Relaxed structures from a DFT study of interstitial H in amorphous InGaZnO4 of low density (5.24 g/cm³)

They can include metastable forms and reference structures, such as a clean host or a free molecule. Learned potentials proposed many of the starting structures, and made any amorphous part.

A periodic cell (24 Ga, 1 H, 24 In, 96 O and 24 Zn atoms, charge +1), relaxed in r2SCAN:
169
Lattice="13.4749 0 0 0 13.4749 0 0 0 13.4749" pbc="T T T"
O 8.341 3.627 0.167
In 7.091 5.462 0.206
O 9.457 12.242 0.22
O 2.835 5.514 0.274
Zn 12.052 6.065 0.416
O 5.543 7.264 0.408
O 10.874 1.364 0.549
O 1.365 8.852 0.499
O 11.627 4.19 0.798
O 13.361 0.03 0.883
Zn 10.511 8.912 0.902
O 2.876 0.476 1.135
In 1.454 6.903 1.092
O 10.719 7.059 1.313
O 8.764 9.549 1.367
Zn 0.319 10.164 1.372
In 9.873 2.992 1.54
O 1.447 3.773 1.713
H 7.652 1.476 1.917
Zn 8.866 12.803 1.942
Ga 1.361 13.084 1.854
O 12.077 9.55 1.965
Zn 11.966 0.719 2.096
O 7.666 6.066 2.059
O 13.222 6.322 2.196
Zn 5.152 6.908 2.231
O 8.514 1.221 2.277
O 5.258 4.934 2.381
O 1.402 11.35 2.368
O 7.213 11.749 2.373
In 13.054 4.114 2.494
Zn 9.499 6.02 2.455
O 2.947 6.785 2.54
In 3.244 4.493 2.674
Ga 3.403 0.948 2.932
O 11.721 2.44 2.926
Ga 8.331 10.329 2.922
O 9.358 4.03 3.242
In 11.86 7.652 3.282
O 1.789 0.254 3.541
In 7.091 4.643 3.499
O 9.636 11.667 3.479
O 4.938 0.222 3.632
O 3.611 2.622 3.565
In 11.7 10.914 3.554
O 12.33 12.89 3.556
Ga 6.171 12.373 3.727
O 6.71 2.734 4.036
O 10.31 6.548 4.066
O 5.011 7.485 4.099
Zn 8.128 1.58 4.278
Ga 3.197 7.097 4.327
O 8.007 9.236 4.362
O 10.889 9.253 4.364
O 5.526 10.82 4.464
In 1.372 11.824 4.482
O 13.015 4.269 4.559
O 0.046 10.2 4.595
Zn 5.079 2.114 4.721
In 10.946 3.275 4.741
O 2.889 5.304 4.734
O 7.445 13.175 5.003
O 7.747 5.649 5.22
O 12.914 7.293 5.182
In 6.166 8.752 5.197
O 9.679 1.709 5.294
O 2.264 8.264 5.338
Zn 9.176 12.145 5.394
In 12.269 0.17 5.502
Ga 9.512 9.156 5.526
Ga 0.477 8.736 5.598
Ga 9.507 6.087 5.709
Ga 12.57 5.602 5.812
O 2.897 11.782 5.908
Ga 4.561 11.137 5.976
O 12.25 2.079 6.141
O 10.861 4.891 6.108
Zn 0.387 3.095 6.21
O 0.466 12.728 6.192
Ga 3.179 4.545 6.349
O 5.393 1.439 6.548
O 5.005 4.305 6.545
O 9.741 7.722 6.572
O 4.634 9.415 6.59
O 9.193 10.602 6.603
O 10.668 12.805 6.565
Ga 6.649 0.113 6.67
O 2.317 2.906 6.679
In 6.721 5.559 7.046
O 6.797 7.767 7.014
O 0.088 4.82 7.122
O 5.734 12.056 7.088
Zn 2.844 8.691 7.156
In 9.878 1.193 7.273
O 0.91 9.193 7.363
In 1.952 12.619 7.61
Ga 5.59 2.898 7.67
O 7.306 3.431 7.732
O 8.006 0.403 7.845
O 2.688 5.581 7.826
O 8.748 5.695 7.839
Zn 8.637 7.628 8.133
Zn 10.132 11.259 8.148
Zn 5.568 8.621 8.216
Ga 2.649 2.408 8.463
O 10.156 2.88 8.527
Ga 1.041 5.073 8.646
Ga 8.758 4.08 8.692
O 3.679 8.239 8.816
O 3.547 11.675 8.836
Ga 5.364 11.73 8.876
O 2.254 0.702 8.957
O 5.975 5.883 9.029
In 0.105 9.897 9.043
O 4.375 2.837 9.066
O 10.241 0.224 9.275
In 3.986 6.247 9.319
O 0.749 11.877 9.307
O 1.424 3.415 9.403
O 6.03 10.084 9.379
O 11.7 10.829 9.387
O 12.669 1.231 9.636
O 0.321 6.382 9.624
O 8.825 11.44 9.642
Zn 12.351 12.808 9.593
Ga 8.297 13.224 9.627
Ga 10.98 1.878 9.845
O 8.661 8.533 9.759
O 6.389 12.891 9.824
Ga 7.713 10.074 10.126
O 8.314 4.311 10.442
In 2.554 12.435 10.527
Zn 0.619 2.066 10.56
Zn 3.738 9.099 10.604
Zn 7.006 5.79 10.663
O 3.299 5.163 10.917
O 13.443 8.963 10.969
Zn 5.749 0.468 11.228
In 4.577 3.496 11.179
Ga 0.682 7.018 11.222
O 5.069 7.832 11.151
O 8.338 0.604 11.328
O 2.676 10.499 11.363
In 11.825 10.407 11.54
O 6.128 2.236 11.619
O 10.477 2.303 11.553
Zn 9.126 8.103 11.6
O 2.297 7.805 11.66
O 11.832 12.628 11.686
In 8.159 2.743 11.758
O 4.026 13.345 11.765
O 1.356 0.175 11.887
O 7.494 9.827 11.964
O 5.767 5.013 12.126
O 0.13 2.92 12.2
O 7.872 6.812 12.15
Ga 1.441 9.499 12.255
In 10.105 0.232 12.412
O 3.075 2.647 12.416
O 10.386 9.301 12.43
In 4.104 6.491 12.455
Zn 6.435 8.298 12.487
Ga 13.408 12.786 12.684
Ga 2.926 0.883 12.806
O 0.179 6.154 12.792
O 0.084 10.922 12.823
Zn 11.862 2.829 12.878
In 1.589 4.037 13.043
Zn 8.585 10.649 13.247

A periodic cell (24 Ga, 1 H, 24 In, 96 O and 24 Zn atoms, charge +1), relaxed in HSE06:
169
Lattice="13.4749 0 0 0 13.4749 0 0 0 13.4749" pbc="T T T"
O 8.381 3.635 0.135
O 2.771 5.538 0.205
In 7.146 5.47 0.162
O 9.415 12.264 0.194
Zn 11.998 6.084 0.41
O 5.542 7.225 0.394
O 1.427 8.854 0.497
O 10.889 1.37 0.551
O 11.622 4.199 0.793
Zn 10.518 8.934 0.901
O 13.373 13.463 0.908
In 1.413 6.896 1.061
O 2.878 0.444 1.161
O 10.683 7.079 1.331
O 8.767 9.565 1.365
Zn 0.348 10.13 1.376
In 9.883 2.993 1.531
O 1.457 3.781 1.758
H 7.649 1.476 1.924
Zn 8.843 12.796 1.929
Ga 1.37 13.04 1.878
O 7.637 6.009 2.042
O 12.094 9.553 1.975
Zn 11.994 0.733 2.109
O 13.195 6.33 2.188
Zn 5.128 6.878 2.215
O 8.513 1.218 2.265
O 1.4 11.318 2.413
O 7.202 11.741 2.382
In 13.042 4.143 2.482
O 5.205 4.932 2.489
Zn 9.47 6.017 2.462
O 2.882 6.734 2.535
In 3.215 4.482 2.783
O 11.736 2.463 2.913
Ga 8.332 10.329 2.923
Ga 3.392 0.929 2.953
O 9.369 4.019 3.223
In 11.831 7.648 3.274
In 7.073 4.627 3.504
O 9.635 11.664 3.464
O 1.788 0.221 3.557
O 4.938 0.214 3.628
O 3.586 2.594 3.601
In 11.703 10.913 3.552
O 12.307 12.887 3.577
Ga 6.172 12.372 3.735
O 6.71 2.716 3.999
O 4.96 7.559 4.049
O 10.286 6.556 4.061
Zn 8.147 1.587 4.262
Ga 3.166 7.126 4.298
O 10.859 9.257 4.323
O 7.987 9.252 4.367
O 13.018 4.297 4.535
O 5.519 10.834 4.481
In 1.373 11.81 4.517
Zn 5.097 2.083 4.704
In 10.964 3.273 4.733
O 0.014 10.228 4.65
O 2.889 5.341 4.779
O 7.446 13.179 5.008
O 7.745 5.616 5.219
O 12.889 7.308 5.17
In 6.14 8.76 5.175
O 9.657 1.774 5.324
O 2.234 8.274 5.329
Zn 9.191 12.145 5.379
In 12.295 0.165 5.517
Ga 9.506 9.151 5.509
Ga 0.453 8.74 5.608
Ga 9.502 6.079 5.698
Ga 12.565 5.613 5.795
O 2.896 11.785 5.931
Ga 4.558 11.141 5.993
O 12.29 2.083 6.08
O 10.866 4.894 6.08
Zn 0.408 3.121 6.177
O 0.484 12.739 6.214
Ga 3.183 4.575 6.385
O 5.416 1.456 6.547
O 10.668 12.843 6.54
O 5.004 4.341 6.587
O 9.735 7.718 6.551
O 4.622 9.415 6.58
O 9.24 10.605 6.584
Ga 6.652 0.115 6.673
O 2.332 2.933 6.693
In 6.734 5.568 7.047
O 6.789 7.768 6.97
O 0.101 4.843 7.093
O 5.721 12.074 7.098
Zn 2.833 8.674 7.152
In 9.852 1.191 7.267
O 0.888 9.156 7.382
In 1.972 12.644 7.623
Ga 5.589 2.91 7.671
O 7.296 3.453 7.75
O 8.756 5.693 7.833
O 7.999 0.406 7.855
O 2.679 5.607 7.852
Zn 8.648 7.627 8.118
Zn 5.571 8.617 8.196
Zn 10.138 11.255 8.151
Ga 2.658 2.419 8.47
O 10.15 2.87 8.517
Ga 1.021 5.097 8.633
Ga 8.766 4.081 8.682
O 3.694 8.213 8.8
O 3.563 11.701 8.853
Ga 5.379 11.733 8.888
O 2.274 0.714 8.955
O 6.001 5.944 9.018
In 0.102 9.926 9.029
O 4.385 2.836 9.073
O 10.246 0.224 9.255
In 4.011 6.233 9.317
O 6.058 10.084 9.344
O 0.766 11.886 9.298
O 1.428 3.442 9.383
O 11.714 10.847 9.39
O 0.241 6.336 9.646
O 8.831 11.442 9.635
Zn 12.379 12.822 9.615
Ga 8.309 13.222 9.63
O 12.663 1.25 9.651
O 8.684 8.546 9.737
Ga 10.965 1.871 9.836
O 6.41 12.874 9.847
Ga 7.722 10.075 10.112
O 8.326 4.292 10.435
Zn 0.566 2.173 10.538
In 2.565 12.42 10.541
Zn 3.69 9.056 10.593
Zn 7.02 5.771 10.653
O 3.372 5.13 10.901
O 13.431 8.991 10.935
In 4.609 3.465 11.194
Ga 0.622 7.036 11.209
O 5.04 7.82 11.166
Zn 5.768 0.433 11.264
O 8.383 0.617 11.319
O 2.665 10.487 11.354
O 10.5 2.3 11.549
In 11.833 10.405 11.531
O 6.153 2.211 11.619
O 2.257 7.796 11.61
Zn 9.138 8.12 11.575
O 11.847 12.622 11.705
In 8.172 2.735 11.75
O 4.048 13.301 11.786
O 1.391 0.107 11.937
O 7.499 9.812 11.946
O 5.798 4.988 12.129
O 7.887 6.819 12.131
O 0.165 2.928 12.238
Ga 1.438 9.484 12.247
In 10.128 0.239 12.425
In 4.114 6.457 12.445
O 10.402 9.309 12.422
O 3.132 2.595 12.456
Zn 6.422 8.287 12.472
Ga 13.421 12.752 12.708
Ga 2.949 0.826 12.83
O 0.089 6.283 12.798
O 0.072 10.891 12.83
Zn 11.868 2.851 12.871
In 1.661 3.94 13.117
Zn 8.562 10.651 13.246

A periodic cell (24 Ga, 24 In, 96 O and 24 Zn atoms), relaxed in r2SCAN:
168
Lattice="13.4749 0 0 0 13.4749 0 0 0 13.4749" pbc="T T T"
O 8.364 3.66 0.125
In 7.112 5.444 0.182
O 9.471 12.206 0.208
O 2.814 5.511 0.254
Zn 12.022 6.028 0.408
O 5.54 7.247 0.408
O 10.934 1.349 0.475
O 1.337 8.839 0.492
O 11.593 4.168 0.809
O 13.331 0.008 0.886
Zn 10.489 8.899 0.883
O 2.853 0.47 1.126
In 1.429 6.888 1.092
O 10.69 7.045 1.281
O 8.733 9.516 1.342
Zn 0.297 10.156 1.37
In 9.786 2.865 1.556
O 1.433 3.772 1.707
Zn 8.853 12.866 1.913
Ga 1.332 13.081 1.851
O 12.052 9.536 1.957
Zn 11.885 0.686 2.093
O 7.62 6.057 2.06
O 13.194 6.309 2.185
Zn 5.244 6.855 2.244
O 7.215 11.743 2.345
O 8.804 1.179 2.359
O 5.251 4.887 2.412
Zn 9.484 5.986 2.412
O 1.395 11.342 2.352
In 13.021 4.08 2.479
O 2.925 6.756 2.531
In 3.229 4.482 2.678
Ga 3.398 0.931 2.92
O 11.734 2.412 2.937
Ga 8.327 10.329 2.893
O 9.356 4.061 3.204
In 11.841 7.642 3.267
O 1.783 0.243 3.536
In 7.113 4.59 3.504
O 9.633 11.609 3.481
O 4.928 0.206 3.631
O 3.616 2.603 3.552
In 11.685 10.9 3.552
O 12.328 12.869 3.552
Ga 6.181 12.368 3.702
O 10.252 6.595 4.027
Zn 8.153 1.526 4.102
O 5.008 7.486 4.08
O 6.774 2.778 4.313
Ga 3.198 7.091 4.304
O 8.01 9.223 4.336
O 10.941 9.239 4.419
O 5.522 10.812 4.442
O 13.018 4.255 4.548
In 1.358 11.817 4.47
O 0.06 10.18 4.568
Zn 5.093 2.086 4.694
In 10.91 3.25 4.723
O 2.881 5.301 4.733
O 7.425 13.152 4.994
O 7.725 5.678 5.206
O 12.918 7.27 5.159
In 6.172 8.746 5.181
O 9.61 1.754 5.324
O 2.261 8.25 5.327
Zn 9.155 12.135 5.366
In 12.246 0.165 5.491
Ga 9.507 9.153 5.509
Ga 0.471 8.719 5.577
Ga 9.489 6.1 5.668
Ga 12.558 5.585 5.79
O 2.886 11.764 5.896
Ga 4.558 11.13 5.955
O 12.238 2.069 6.131
O 10.84 4.899 6.056
Zn 0.369 3.09 6.182
O 0.447 12.716 6.183
Ga 3.156 4.547 6.35
O 10.641 12.8 6.549
Ga 6.629 0.119 6.644
O 5.335 1.416 6.561
O 4.975 4.327 6.58
O 9.731 7.718 6.562
O 4.629 9.408 6.575
O 9.166 10.594 6.589
O 2.294 2.908 6.673
In 6.716 5.55 7.035
O 6.794 7.768 6.997
O 0.052 4.806 7.119
Zn 2.839 8.688 7.141
O 5.717 12.053 7.075
In 9.83 1.192 7.258
O 0.898 9.177 7.348
In 1.942 12.608 7.594
Ga 5.563 2.886 7.654
O 7.965 0.401 7.849
O 7.267 3.442 7.763
O 2.648 5.587 7.82
O 8.734 5.689 7.84
Zn 8.624 7.624 8.117
Zn 10.113 11.268 8.121
Zn 5.559 8.597 8.207
Ga 2.627 2.402 8.455
O 10.134 2.878 8.519
Ga 1.007 5.064 8.638
Ga 8.741 4.078 8.693
O 3.663 8.234 8.808
O 3.531 11.666 8.831
O 2.24 0.691 8.94
Ga 5.35 11.717 8.86
O 5.963 5.945 9.016
In 0.087 9.89 9.023
O 4.348 2.838 9.061
O 10.217 0.215 9.255
In 3.963 6.236 9.301
O 0.735 11.868 9.29
O 1.401 3.41 9.396
O 6.02 10.071 9.358
O 11.684 10.823 9.364
O 12.648 1.225 9.621
O 0.285 6.368 9.624
O 8.812 11.431 9.627
Zn 12.334 12.802 9.577
Ga 8.274 13.213 9.619
O 8.647 8.526 9.747
Ga 10.955 1.868 9.828
O 6.37 12.857 9.838
Ga 7.698 10.067 10.114
O 8.295 4.315 10.441
In 2.533 12.432 10.517
Zn 0.581 2.074 10.553
Zn 6.989 5.789 10.648
Zn 3.711 9.093 10.598
O 3.29 5.162 10.907
O 13.422 8.96 10.951
Zn 5.738 0.458 11.228
In 4.562 3.49 11.171
Ga 0.657 7.011 11.217
O 5.046 7.846 11.167
O 8.319 0.588 11.32
O 2.653 10.497 11.359
O 10.446 2.304 11.527
In 11.805 10.405 11.522
O 6.119 2.232 11.582
O 2.271 7.804 11.645
Zn 9.117 8.095 11.583
O 11.822 12.616 11.661
In 8.153 2.735 11.75
O 4.006 13.344 11.754
O 1.334 0.167 11.883
O 7.478 9.822 11.952
O 5.754 5.009 12.115
O 7.86 6.812 12.135
O 0.103 2.933 12.186
Ga 1.415 9.495 12.249
In 10.088 0.214 12.405
O 3.057 2.642 12.409
O 10.387 9.275 12.408
In 4.099 6.485 12.454
Zn 6.427 8.292 12.493
Ga 13.382 12.78 12.683
Ga 2.904 0.878 12.799
O 0.155 6.147 12.785
O 0.062 10.912 12.816
Zn 11.831 2.83 12.877
In 1.567 4.031 13.04
Zn 8.556 10.647 13.243

A periodic cell (24 Ga, 1 H, 24 In, 96 O and 24 Zn atoms, charge -1), relaxed in r2SCAN:
169
Lattice="13.4749 0 0 0 13.4749 0 0 0 13.4749" pbc="T T T"
O 8.383 3.629 0.129
In 7.184 5.423 0.149
O 9.469 12.197 0.225
O 2.778 5.505 0.261
Zn 11.933 6.138 0.42
O 5.553 7.188 0.396
O 10.947 1.412 0.456
O 1.341 8.869 0.519
O 13.317 0.048 0.848
O 11.572 4.236 0.788
Zn 10.298 9.032 0.839
In 1.385 6.898 1.069
O 2.831 0.469 1.152
O 8.542 9.678 1.236
O 10.604 7.163 1.321
Zn 0.245 10.172 1.362
In 9.821 2.915 1.568
O 1.418 3.77 1.732
O 11.967 9.604 1.938
Zn 8.96 12.887 1.947
Ga 1.279 13.105 1.859
Zn 11.843 0.734 2.064
O 7.554 6.074 2.062
O 13.124 6.361 2.178
Zn 5.399 6.83 2.262
O 1.383 11.359 2.328
Zn 9.427 6.076 2.442
O 7.217 11.83 2.356
O 9.073 1.166 2.512
In 13.003 4.149 2.46
O 5.221 4.896 2.506
O 2.826 6.733 2.55
In 3.198 4.511 2.723
Ga 3.362 0.952 2.934
O 11.748 2.47 2.949
Ga 8.291 10.364 2.878
O 9.373 4.157 3.178
In 11.781 7.719 3.249
O 1.743 0.262 3.547
In 7.118 4.567 3.516
O 9.633 11.588 3.477
O 12.36 12.907 3.459
O 3.575 2.617 3.587
In 11.699 10.951 3.559
O 4.87 0.199 3.669
Ga 6.172 12.414 3.72
O 5.006 7.561 4.029
O 6.737 2.684 4.083
O 10.125 6.781 4.051
Zn 8.213 1.526 4.164
Ga 3.205 7.125 4.28
O 8.021 9.274 4.352
O 13.062 4.312 4.536
O 11.016 9.311 4.514
O 0.102 10.205 4.535
O 5.548 10.847 4.479
In 1.425 11.807 4.455
Zn 5.085 2.092 4.694
In 10.915 3.316 4.732
O 2.904 5.346 4.777
O 7.444 13.17 5.002
O 12.927 7.319 5.119
O 7.72 5.659 5.221
In 6.174 8.767 5.193
O 2.283 8.277 5.33
In 12.368 0.256 5.369
Zn 9.181 12.137 5.363
O 9.417 2.146 5.502
Ga 9.527 9.17 5.515
Ga 0.489 8.752 5.559
Ga 9.476 6.144 5.689
Ga 12.611 5.645 5.773
O 2.917 11.789 5.909
O 10.884 5.002 6.011
Ga 4.587 11.153 6.003
O 12.26 2.128 6.089
O 0.475 12.726 6.149
Zn 0.396 3.152 6.157
O 10.673 12.976 6.256
Ga 3.179 4.566 6.376
O 5.37 1.421 6.546
O 4.995 4.303 6.568
O 9.695 7.754 6.606
O 4.634 9.42 6.591
O 9.232 10.62 6.628
Ga 6.66 0.123 6.661
O 2.305 2.929 6.684
O 6.777 7.771 7.005
O 0.088 4.862 7.114
In 6.719 5.538 7.054
O 5.754 12.062 7.123
In 9.891 1.191 7.226
Zn 2.846 8.669 7.158
O 0.903 9.185 7.343
In 1.931 12.622 7.601
Ga 5.566 2.871 7.67
O 8.014 0.393 7.837
O 7.26 3.446 7.777
O 2.683 5.578 7.866
O 8.748 5.678 7.854
Zn 8.587 7.606 8.159
Zn 5.556 8.623 8.225
Zn 10.024 10.924 8.308
Ga 2.626 2.417 8.47
O 10.162 2.868 8.529
Ga 8.755 4.045 8.69
Ga 1.024 5.076 8.658
O 3.672 8.204 8.819
O 3.537 11.694 8.817
O 2.229 0.706 8.943
Ga 5.358 11.791 8.925
O 5.99 5.953 9.02
In 0.111 9.882 9.038
O 4.355 2.836 9.067
O 10.282 0.171 9.188
O 0.717 11.87 9.282
O 1.384 3.41 9.4
In 3.994 6.21 9.364
O 5.959 10.094 9.419
O 11.67 10.742 9.394
O 12.663 1.206 9.643
O 0.313 6.383 9.642
Zn 12.27 12.781 9.554
Ga 8.27 13.207 9.598
O 8.648 8.586 9.739
O 8.772 11.415 9.71
Ga 10.962 1.838 9.833
O 6.379 12.918 9.892
Ga 7.629 10.069 10.191
O 8.27 4.247 10.437
In 2.563 12.435 10.522
Zn 0.598 2.046 10.57
Zn 7.007 5.751 10.646
Zn 3.73 9.05 10.62
O 3.379 5.05 10.935
O 0.004 8.973 10.958
In 4.652 3.325 11.213
Ga 0.638 7.043 11.243
O 5.051 7.769 11.169
O 8.428 0.58 11.274
O 2.677 10.477 11.342
O 10.465 2.312 11.519
Zn 9.107 8.166 11.618
In 11.822 10.377 11.571
O 6.134 1.996 11.709
O 2.29 7.773 11.684
O 11.831 12.588 11.654
Zn 6.03 0.023 11.758
In 8.116 2.673 11.755
O 4.035 13.294 11.77
O 1.352 0.18 11.867
O 7.541 9.742 12.011
O 5.812 4.909 12.123
O 7.886 6.789 12.108
O 0.113 2.962 12.18
Ga 1.451 9.494 12.269
In 10.122 0.197 12.437
O 10.605 9.023 12.383
O 3.095 2.595 12.457
In 4.126 6.391 12.471
Zn 6.436 8.247 12.503
Ga 13.401 12.789 12.659
Ga 2.956 0.821 12.814
Zn 11.822 2.904 12.84
O 0.08 6.24 12.81
O 0.094 10.927 12.82
H 6.665 12.343 12.876
In 1.612 3.967 13.07
Zn 7.866 11.125 13.376

A periodic cell (24 Ga, 1 H, 24 In, 96 O and 24 Zn atoms, charge -1), relaxed in HSE06:
169
Lattice="13.4749 0 0 0 13.4749 0 0 0 13.4749" pbc="T T T"
O 8.409 3.624 0.117
In 7.227 5.415 0.123
O 2.698 5.532 0.179
O 9.46 12.214 0.218
Zn 11.88 6.16 0.409
O 5.55 7.158 0.382
O 10.972 1.415 0.457
O 1.406 8.876 0.513
O 11.572 4.249 0.78
Zn 10.308 9.052 0.83
O 13.325 13.473 0.881
In 1.343 6.901 1.032
O 2.836 0.441 1.175
O 8.548 9.692 1.242
O 10.567 7.181 1.333
Zn 0.276 10.144 1.361
In 9.835 2.911 1.568
O 1.432 3.767 1.776
O 11.988 9.604 1.945
Zn 8.934 12.887 1.941
Ga 1.294 13.066 1.881
O 7.529 6.032 2.047
Zn 11.869 0.749 2.086
O 13.097 6.37 2.163
Zn 5.43 6.804 2.254
In 12.998 4.181 2.444
Zn 9.404 6.07 2.448
O 1.377 11.333 2.378
O 7.211 11.831 2.375
O 9.083 1.17 2.495
O 5.192 4.899 2.59
O 2.738 6.672 2.553
In 3.182 4.505 2.819
O 11.75 2.506 2.928
Ga 8.291 10.37 2.881
Ga 3.357 0.935 2.952
O 9.363 4.146 3.166
In 11.757 7.716 3.236
In 7.118 4.548 3.522
O 9.634 11.588 3.474
O 12.329 12.909 3.503
O 1.748 0.236 3.561
O 3.565 2.596 3.608
In 11.699 10.948 3.551
O 4.873 0.195 3.668
Ga 6.173 12.413 3.735
O 10.118 6.773 4.046
O 4.967 7.623 3.971
O 6.745 2.67 4.069
Zn 8.234 1.534 4.153
Ga 3.182 7.15 4.244
O 7.996 9.281 4.349
O 13.075 4.337 4.508
O 10.98 9.308 4.464
O 5.539 10.86 4.496
In 1.413 11.805 4.493
O 0.065 10.238 4.596
Zn 5.1 2.068 4.685
In 10.946 3.302 4.729
O 2.928 5.383 4.818
O 7.444 13.172 5.015
O 12.904 7.334 5.104
O 7.726 5.626 5.224
In 6.145 8.776 5.168
O 2.259 8.284 5.312
In 12.36 0.23 5.418
Zn 9.193 12.135 5.357
O 9.46 2.122 5.488
Ga 9.515 9.161 5.495
Ga 0.47 8.754 5.562
Ga 12.612 5.654 5.749
Ga 9.479 6.131 5.675
O 2.913 11.803 5.928
O 12.316 2.131 6.028
O 10.892 4.994 5.985
Ga 4.577 11.159 6.016
Zn 0.43 3.176 6.119
O 0.487 12.74 6.18
O 10.66 12.984 6.3
Ga 3.194 4.601 6.413
O 5.389 1.437 6.549
O 5.003 4.337 6.613
O 9.689 7.745 6.581
O 4.617 9.42 6.574
O 9.256 10.611 6.606
Ga 6.656 0.123 6.667
O 2.333 2.96 6.694
O 6.763 7.769 6.963
O 0.114 4.887 7.076
In 6.736 5.547 7.056
Zn 2.833 8.646 7.149
O 5.734 12.077 7.132
In 9.846 1.192 7.235
O 0.883 9.146 7.355
In 1.951 12.653 7.615
Ga 5.574 2.882 7.673
O 7.265 3.456 7.783
O 7.995 0.397 7.857
O 2.685 5.61 7.894
O 8.757 5.677 7.855
Zn 8.597 7.609 8.139
Zn 5.556 8.632 8.198
Zn 10.034 10.965 8.286
Ga 2.641 2.43 8.473
O 10.154 2.862 8.52
Ga 1.011 5.108 8.637
Ga 8.76 4.049 8.689
O 3.688 8.185 8.802
O 3.547 11.725 8.834
O 2.239 0.726 8.94
Ga 5.367 11.793 8.936
O 6.02 5.981 9.017
In 0.1 9.923 9.007
O 4.372 2.822 9.074
O 10.277 0.18 9.185
O 0.73 11.886 9.271
O 1.395 3.445 9.372
In 4.03 6.206 9.372
O 5.987 10.096 9.383
O 11.679 10.774 9.383
Zn 12.291 12.805 9.574
Ga 8.275 13.205 9.616
O 12.65 1.234 9.654
O 0.222 6.336 9.654
O 8.65 8.584 9.722
O 8.777 11.416 9.693
Ga 10.941 1.838 9.831
O 6.397 12.899 9.913
Ga 7.64 10.068 10.174
O 8.281 4.223 10.437
Zn 0.537 2.17 10.534
In 2.567 12.42 10.537
Zn 7.02 5.724 10.646
Zn 3.674 9.004 10.611
O 3.454 5.017 10.918
O 13.457 9.01 10.909
In 4.682 3.296 11.22
Ga 0.57 7.069 11.213
O 5.011 7.74 11.179
O 8.469 0.587 11.281
O 2.665 10.468 11.335
O 10.482 2.318 11.52
In 11.826 10.377 11.548
O 2.234 7.775 11.62
Zn 9.108 8.175 11.597
O 6.161 1.984 11.711
O 11.845 12.584 11.669
Zn 6.031 0.009 11.772
In 8.132 2.662 11.761
O 4.048 13.258 11.78
O 1.383 0.105 11.925
O 7.529 9.732 11.989
O 5.839 4.88 12.139
O 7.895 6.785 12.101
O 0.148 2.971 12.215
Ga 1.439 9.482 12.253
O 10.592 9.059 12.37
In 10.146 0.201 12.454
O 3.152 2.545 12.495
In 4.141 6.343 12.472
Zn 6.42 8.228 12.478
Ga 13.409 12.754 12.687
Ga 2.974 0.767 12.835
Zn 11.83 2.919 12.84
O 13.456 6.394 12.805
O 0.074 10.893 12.826
H 6.66 12.339 12.912
In 1.681 3.861 13.149
Zn 7.874 11.11 13.363
